Relaxed crystal structures

TaGaSi (Fdd2), relaxed in r2SCAN:
{"group": "Fdd2", "cell": {"a": 8.767, "b": 4.974, "c": 8.437}, "sites": [["Ta", "8a", 0, 0, 0], ["Ga", "8a", 0, 0, 0.34], ["Si", "8a", 0, 0, 0.6666]]}

Ta3GaGe5 (C2), relaxed in r2SCAN:
{"group": "C2", "cell": {"a": 4.95, "b": 8.583, "c": 6.775, "beta": 89.73}, "sites": [["Ta", "2b", 0, 0.5, 0.5], ["Ta", "4c", 0.7437, 0.2465, 0.1616], ["Ga", "2b", 0, 0.1638, 0.5], ["Ge", "2b", 0, 0.8329, 0.5], ["Ge", "4c", 0.7516, 0.9162, 0.1683], ["Ge", "4c", 0.2384, 0.0784, 0.1704]]}

Ta3Co3GaSb2 (Imm2), relaxed in r2SCAN:
{"group": "Imm2", "cell": {"a": 4.121, "b": 12.409, "c": 5.851}, "sites": [["Ta", "2a", 0, 0, 0.5], ["Ta", "4d", 0, 0.3445, 0.508], ["Co", "2b", 0, 0.5, 0.2513], ["Co", "4d", 0, 0.1647, 0.257], ["Ga", "2a", 0, 0, 0.0032], ["Sb", "4d", 0, 0.3296, 0.0071]]}

Ta3Co3GaSn2 (Imm2), relaxed in r2SCAN:
{"group": "Imm2", "cell": {"a": 4.123, "b": 12.459, "c": 5.871}, "sites": [["Ta", "2a", 0, 0, 0.5], ["Ta", "4d", 0, 0.3414, 0.5028], ["Co", "2b", 0, 0.5, 0.2557], ["Co", "4d", 0, 0.1624, 0.2473], ["Ga", "2a", 0, 0, 0.0027], ["Sn", "4d", 0, 0.3309, 0.0029]]}

Ta3GaGe4As (C2), relaxed in r2SCAN:
{"group": "C2", "cell": {"a": 4.976, "b": 8.61, "c": 6.745, "beta": 89.24}, "sites": [["Ta", "2b", 0, 0.5, 0.5], ["Ta", "4c", 0.7444, 0.2488, 0.166], ["Ga", "2b", 0, 0.1655, 0.5], ["As", "2b", 0, 0.837, 0.5], ["Ge", "4c", 0.7466, 0.9185, 0.1631], ["Ge", "4c", 0.2381, 0.0816, 0.1698]]}

Ta6Ga2Ge9As (C2), relaxed in r2SCAN:
{"group": "C2", "cell": {"a": 14.361, "b": 8.599, "c": 9.919, "beta": 109.73}, "sites": [["Ta", "4c", 0.2499, 0.5, 0.1231], ["Ta", "4c", 0.0828, 0.7451, 0.1631], ["Ta", "4c", 0.4174, 0.7449, 0.087], ["Ta", "4c", 0.2499, -0.0053, 0.3731], ["Ta", "4c", 0.0808, 0.2461, 0.4132], ["Ta", "4c", 0.4194, 0.2459, 0.3369], ["Ga", "4c", 0.2506, 0.1645, 0.1277], ["Ga", "4c", 0.2507, 0.6596, 0.3776], ["As", "4c", 0.2501, 0.8336, 0.1253], ["Ge", "4c", 0.2501, 0.331, 0.3753], ["Ge", "4c", 0.0843, 0.4144, 0.1685], ["Ge", "4c", 0.4189, 0.4159, 0.0861], ["Ge", "4c", 0.0851, 0.079, 0.1626], ["Ge", "4c", 0.4161, 0.0768, 0.0893], ["Ge", "4c", 0.0844, 0.9148, 0.4186], ["Ge", "4c", 0.4188, 0.9167, 0.3359], ["Ge", "4c", 0.0861, 0.5783, 0.4124], ["Ge", "4c", 0.415, 0.5762, 0.3395]]}

Ta6Ga2Ge9As (C2), relaxed in LDA:
{"group": "C2", "cell": {"a": 14.223, "b": 8.482, "c": 9.783, "beta": 109.66}, "sites": [["Ta", "4c", 0.2499, 0.5, 0.1231], ["Ta", "4c", 0.0831, 0.7454, 0.1634], ["Ta", "4c", 0.4172, 0.7452, 0.0867], ["Ta", "4c", 0.2499, -0.0049, 0.3731], ["Ta", "4c", 0.0811, 0.2461, 0.4134], ["Ta", "4c", 0.4192, 0.246, 0.3366], ["Ga", "4c", 0.2506, 0.1653, 0.1276], ["Ga", "4c", 0.2507, 0.6604, 0.3775], ["As", "4c", 0.2501, 0.8336, 0.1252], ["Ge", "4c", 0.2502, 0.331, 0.3753], ["Ge", "4c", 0.0842, 0.4143, 0.1678], ["Ge", "4c", 0.4188, 0.4158, 0.0864], ["Ge", "4c", 0.0851, 0.0796, 0.163], ["Ge", "4c", 0.416, 0.0776, 0.0888], ["Ge", "4c", 0.0843, 0.9147, 0.4178], ["Ge", "4c", 0.4187, 0.9163, 0.3362], ["Ge", "4c", 0.0862, 0.579, 0.4129], ["Ge", "4c", 0.415, 0.5769, 0.3389]]}
